Relaxed crystal structures

Mg2Ga2Se3S2 (P-3m1), relaxed in HSE06+D3:
{"group": "P-3m1", "cell": {"a": 3.78, "c": 15.39}, "sites": [["Mg", "2d", "1/3", "2/3", 0.1028], ["Ga", "2d", "1/3", "2/3", 0.6733], ["Se", "1a", 0, 0, 0], ["Se", "2d", "1/3", "2/3", 0.3986], ["S", "2d", "1/3", "2/3", 0.8147]]}

Mg5Ga6SnSe9S6 (P31m), relaxed in HSE06+D3:
{"group": "P31m", "cell": {"a": 6.615, "c": 15.491}, "sites": [["Sn", "1a", 0, 0, 0.1093], ["Mg", "2b", "1/3", "2/3", 0.1016], ["Mg", "3c", 0.3307, 0, 0.8946], ["Ga", "1a", 0, 0, 0.6734], ["Ga", "2b", "1/3", "2/3", 0.6732], ["Ga", "3c", 0.3422, 0, 0.3317], ["Se", "3c", 0.6543, 0, 0.9966], ["Se", "1a", 0, 0, 0.3947], ["Se", "2b", "1/3", "2/3", 0.4049], ["Se", "3c", 0.3324, 0, 0.603], ["S", "1a", 0, 0, 0.8146], ["S", "2b", "1/3", "2/3", 0.8138], ["S", "3c", 0.3714, 0, 0.1919]]}

Mg7Ga8SnSe12S8 (P3m1), relaxed in HSE06+D3:
{"group": "P3m1", "cell": {"a": 7.617, "c": 15.486}, "sites": [["Sn", "1a", 0, 0, 0.1028], ["Mg", "3d", 0.501, 0.499, 0.1025], ["Mg", "3d", 0.1671, 0.8329, 0.8962], ["Mg", "1c", "2/3", "1/3", 0.8875], ["Ga", "1a", 0, 0, 0.6738], ["Ga", "3d", 0.499, 0.501, 0.6719], ["Ga", "3d", 0.1695, 0.8305, 0.3312], ["Ga", "1c", "2/3", "1/3", 0.3273], ["Se", "3d", 0.8257, 0.1743, 0.9943], ["Se", "1b", "1/3", "2/3", 0.0006], ["Se", "1a", 0, 0, 0.3973], ["Se", "3d", 0.5021, 0.4979, 0.4016], ["Se", "3d", 0.1659, 0.8341, 0.6014], ["Se", "1c", "2/3", "1/3", 0.603], ["S", "1a", 0, 0, 0.8148], ["S", "3d", 0.4979, 0.5021, 0.8126], ["S", "3d", 0.1782, 0.8218, 0.1911], ["S", "1c", "2/3", "1/3", 0.186]]}

Mg7Ga8GeSe12S8 (P3m1), relaxed in HSE06+D3:
{"group": "P3m1", "cell": {"a": 7.579, "c": 15.432}, "sites": [["Ge", "1a", 0, 0, 0.0998], ["Mg", "3d", 0.5004, 0.4996, 0.103], ["Mg", "3d", 0.1668, 0.8332, 0.8969], ["Mg", "1c", "2/3", "1/3", 0.8918], ["Ga", "1a", 0, 0, 0.6734], ["Ga", "3d", 0.4995, 0.5005, 0.6724], ["Ga", "3d", 0.1677, 0.8323, 0.3281], ["Ga", "1c", "2/3", "1/3", 0.327], ["Se", "3d", 0.8299, 0.1701, 0.9977], ["Se", "1b", "1/3", "2/3", 0.0003], ["Se", "1a", 0, 0, 0.3981], ["Se", "3d", 0.5008, 0.4992, 0.3995], ["Se", "3d", 0.1663, 0.8337, 0.6011], ["Se", "1c", "2/3", "1/3", 0.6019], ["S", "1a", 0, 0, 0.8147], ["S", "3d", 0.4989, 0.5011, 0.8136], ["S", "3d", 0.17, 0.83, 0.1871], ["S", "1c", "2/3", "1/3", 0.1857]]}

PbMg7Ga8Se12S8 (P3m1), relaxed in HSE06+D3:
{"group": "P3m1", "cell": {"a": 7.635, "c": 15.486}, "sites": [["Pb", "1a", 0, 0, 0.1059], ["Mg", "3d", 0.5016, 0.4984, 0.102], ["Mg", "3d", 0.167, 0.833, 0.8962], ["Mg", "1c", "2/3", "1/3", 0.887], ["Ga", "1a", 0, 0, 0.6739], ["Ga", "3d", 0.499, 0.501, 0.6718], ["Ga", "3d", 0.1698, 0.8302, 0.332], ["Ga", "1c", "2/3", "1/3", 0.3276], ["Se", "3d", 0.8246, 0.1754, 0.9933], ["Se", "1b", "1/3", "2/3", 0.0007], ["Se", "1a", 0, 0, 0.3971], ["Se", "3d", 0.5023, 0.4977, 0.4022], ["Se", "3d", 0.1658, 0.8342, 0.6016], ["Se", "1c", "2/3", "1/3", 0.6032], ["S", "1a", 0, 0, 0.8148], ["S", "3d", 0.4978, 0.5022, 0.8125], ["S", "3d", 0.1828, 0.8172, 0.1924], ["S", "1c", "2/3", "1/3", 0.1862]]}

Mg12Ga14Sn2Se21S14 (P-3), relaxed in HSE06+D3:
{"group": "P-3", "cell": {"a": 10.084, "c": 15.485}, "sites": [["Sn", "2d", "1/3", "2/3", 0.1059], ["Mg", "6g", 0.6231, 0.5246, 0.1034], ["Mg", "6g", 0.0484, 0.8148, 0.1054], ["Ga", "2d", "2/3", "1/3", 0.3262], ["Ga", "6g", 0.5268, 0.9094, 0.3316], ["Ga", "6g", 0.9526, 0.1903, 0.3282], ["Se", "1a", 0, 0, 0], ["Se", "6g", 0.1319, 0.4183, 0.996], ["Se", "2d", "1/3", "2/3", 0.3975], ["Se", "6g", 0.623, 0.5243, 0.4], ["Se", "6g", 0.0472, 0.8114, 0.4003], ["S", "2d", "2/3", "1/3", 0.185], ["S", "6g", 0.5417, 0.9275, 0.1917], ["S", "6g", 0.9541, 0.1921, 0.1871]]}

Mg7Ga8SnSe12S8 (Pc), relaxed in HSE06+D3:
{"group": "Pc", "cell": {"a": 15.462, "b": 15.241, "c": 6.593, "beta": 90.04}, "sites": [["Sn", "2a", 0.1101, 0.1874, 0.0003], ["Mg", "2a", 0.1027, 0.442, 0.0021], ["Mg", "2a", 0.1014, 0.0639, 0.4983], ["Mg", "2a", 0.1017, 0.3161, 0.501], ["Mg", "2a", 0.8952, 0.1879, 0.3287], ["Mg", "2a", 0.8948, 0.439, 0.3379], ["Mg", "2a", 0.8947, 0.0641, 0.8333], ["Mg", "2a", 0.8973, 0.3131, 0.8328], ["Ga", "2a", 0.3315, 0.188, 0.3428], ["Ga", "2a", 0.3267, 0.4374, 0.3355], ["Ga", "2a", 0.3316, 0.0587, 0.8278], ["Ga", "2a", 0.3307, 0.3163, 0.8301], ["Ga", "2a", 0.6735, 0.1878, 0], ["Ga", "2a", 0.6732, 0.4376, -0.0006], ["Ga", "2a", 0.6729, 0.0626, 0.5001], ["Ga", "2a", 0.6732, 0.3129, 0.5006], ["Se", "2a", 0.9966, 0.1888, 0.6536], ["Se", "2a", -0.0009, 0.4375, 0.6706], ["Se", "2a", 0.9962, 0.0575, 0.172], ["Se", "2a", 0.9969, 0.3179, 0.1715], ["Se", "2a", 0.3943, 0.1876, -0.0005], ["Se", "2a", 0.3998, 0.4395, 0.0046], ["Se", "2a", 0.4056, 0.063, 0.4991], ["Se", "2a", 0.4027, 0.3146, 0.4992], ["Se", "2a", 0.6026, 0.188, 0.3328], ["Se", "2a", 0.6024, 0.4377, 0.3329], ["Se", "2a", 0.6024, 0.063, 0.8342], ["Se", "2a", 0.6021, 0.3126, 0.8339], ["S", "2a", 0.192, 0.1908, 0.377], ["S", "2a", 0.1857, 0.4359, 0.3292], ["S", "2a", 0.1921, 0.0456, 0.8104], ["S", "2a", 0.1911, 0.3293, 0.8197], ["S", "2a", 0.8146, 0.1887, -0.0023], ["S", "2a", 0.8141, 0.4367, 0.0021], ["S", "2a", 0.8136, 0.0626, 0.4979], ["S", "2a", 0.814, 0.3127, 0.5006]]}

Mg7Ga8SnSe12S8 (Pm), no spin, relaxed in HSE06+D3:
{"group": "Pm", "cell": {"a": 15.477, "b": 7.621, "c": 6.593, "beta": 90.07}, "sites": [["Sn", "1a", 0.1058, 0, 0.002], ["Mg", "1b", 0.1015, 0.5, 0.0023], ["Mg", "2c", 0.1026, 0.2555, 0.4995], ["Mg", "1a", 0.894, 0, 0.3288], ["Mg", "1b", 0.8911, 0.5, 0.3401], ["Mg", "2c", 0.8967, 0.2509, 0.8338], ["Ga", "1a", 0.3311, 0, 0.3397], ["Ga", "1b", 0.3275, 0.5, 0.3323], ["Ga", "2c", 0.3311, 0.2555, 0.8295], ["Ga", "1a", 0.6735, 0, 0.0004], ["Ga", "1b", 0.6729, 0.5, -0.0007], ["Ga", "2c", 0.6723, 0.2502, 0.5017], ["Se", "1a", 0.9964, 0, 0.652], ["Se", "1b", -0.0001, 0.5, 0.6708], ["Se", "2c", 0.9951, 0.2609, 0.1754], ["Se", "1a", 0.3962, 0, -0.0008], ["Se", "1b", 0.4022, 0.5, 0.004], ["Se", "2c", 0.4019, 0.2531, 0.4974], ["Se", "1a", 0.6025, 0, 0.333], ["Se", "1b", 0.6025, 0.5, 0.3334], ["Se", "2c", 0.6018, 0.2493, 0.8348], ["S", "1a", 0.1913, 0, 0.3701], ["S", "1b", 0.1863, 0.5, 0.3277], ["S", "2c", 0.1911, 0.2719, 0.8208], ["S", "1a", 0.8147, 0, -0.0029], ["S", "1b", 0.8136, 0.5, -0.0002], ["S", "2c", 0.8131, 0.2479, 0.5025]]}

Mg7Ga8SiSe12S8 (P3m1), relaxed in HSE06+D3:
{"group": "P3m1", "cell": {"a": 7.559, "c": 15.414}, "sites": [["Si", "1a", 0, 0, 0.0992], ["Mg", "3d", 0.5, 0.5, 0.1032], ["Mg", "3d", 0.1667, 0.8333, 0.8971], ["Mg", "1c", "2/3", "1/3", 0.8937], ["Ga", "1a", 0, 0, 0.6732], ["Ga", "3d", 0.4995, 0.5005, 0.6728], ["Ga", "3d", 0.1671, 0.8329, 0.3269], ["Ga", "1c", "2/3", "1/3", 0.3269], ["Se", "3d", 0.832, 0.168, 0.9993], ["Se", "1b", "1/3", "2/3", 0.0007], ["Se", "1a", 0, 0, 0.3985], ["Se", "3d", 0.5005, 0.4995, 0.3987], ["Se", "3d", 0.1665, 0.8335, 0.6009], ["Se", "1c", "2/3", "1/3", 0.6018], ["S", "1a", 0, 0, 0.8145], ["S", "3d", 0.4992, 0.5008, 0.8141], ["S", "3d", 0.1642, 0.8358, 0.1854], ["S", "1c", "2/3", "1/3", 0.1855]]}

Mg7Ga8SnSe12S8 (P-1), relaxed in HSE06+D3:
{"group": "P-1", "cell": {"a": 15.454, "b": 15.252, "c": 6.592, "alpha": 89.99, "beta": 90, "gamma": 90.03}, "sites": [["Sn", "2i", 0.1094, 0.1884, 0.0795], ["Mg", "2i", 0.1024, 0.4422, 0.0819], ["Mg", "2i", 0.1019, 0.6868, 0.0888], ["Mg", "2i", 0.1019, 0.9334, 0.0868], ["Mg", "2i", 0.1053, 0.0609, 0.578], ["Mg", "2i", 0.1031, 0.3162, 0.5787], ["Mg", "2i", 0.1056, 0.5607, 0.5817], ["Mg", "2i", 0.1051, 0.8119, 0.591], ["Ga", "2i", 0.3326, 0.1878, 0.4235], ["Ga", "2i", 0.3277, 0.4375, 0.4164], ["Ga", "2i", 0.3262, 0.6871, 0.4177], ["Ga", "2i", 0.3275, 0.9375, 0.416], ["Ga", "2i", 0.3314, 0.0589, 0.9126], ["Ga", "2i", 0.3315, 0.3164, 0.9116], ["Ga", "2i", 0.3262, 0.5624, 0.9196], ["Ga", "2i", 0.3256, 0.8121, 0.9192], ["Se", "2i", 0.9974, 0.0579, 0.2526], ["Se", "2i", 0.9978, 0.3185, 0.2522], ["Se", "2i", -0.0006, 0.5627, 0.2514], ["Se", "2i", 0.0016, 0.8113, 0.2682], ["Se", "2i", 0.3956, 0.1878, 0.0806], ["Se", "2i", 0.4007, 0.4397, 0.0858], ["Se", "2i", 0.3973, 0.6875, 0.0847], ["Se", "2i", 0.4004, 0.9349, 0.085], ["Se", "2i", 0.4026, 0.0609, 0.5802], ["Se", "2i", 0.4034, 0.3146, 0.5801], ["Se", "2i", 0.3969, 0.5625, 0.5856], ["Se", "2i", 0.3964, 0.8121, 0.5859], ["S", "2i", 0.1929, 0.1886, 0.4565], ["S", "2i", 0.1866, 0.4384, 0.4094], ["S", "2i", 0.1853, 0.6874, 0.4192], ["S", "2i", 0.1864, 0.9356, 0.4139], ["S", "2i", 0.1918, 0.0455, 0.9015], ["S", "2i", 0.1919, 0.3301, 0.8986], ["S", "2i", 0.1852, 0.5657, 0.9166], ["S", "2i", 0.1843, 0.8095, 0.9216]]}
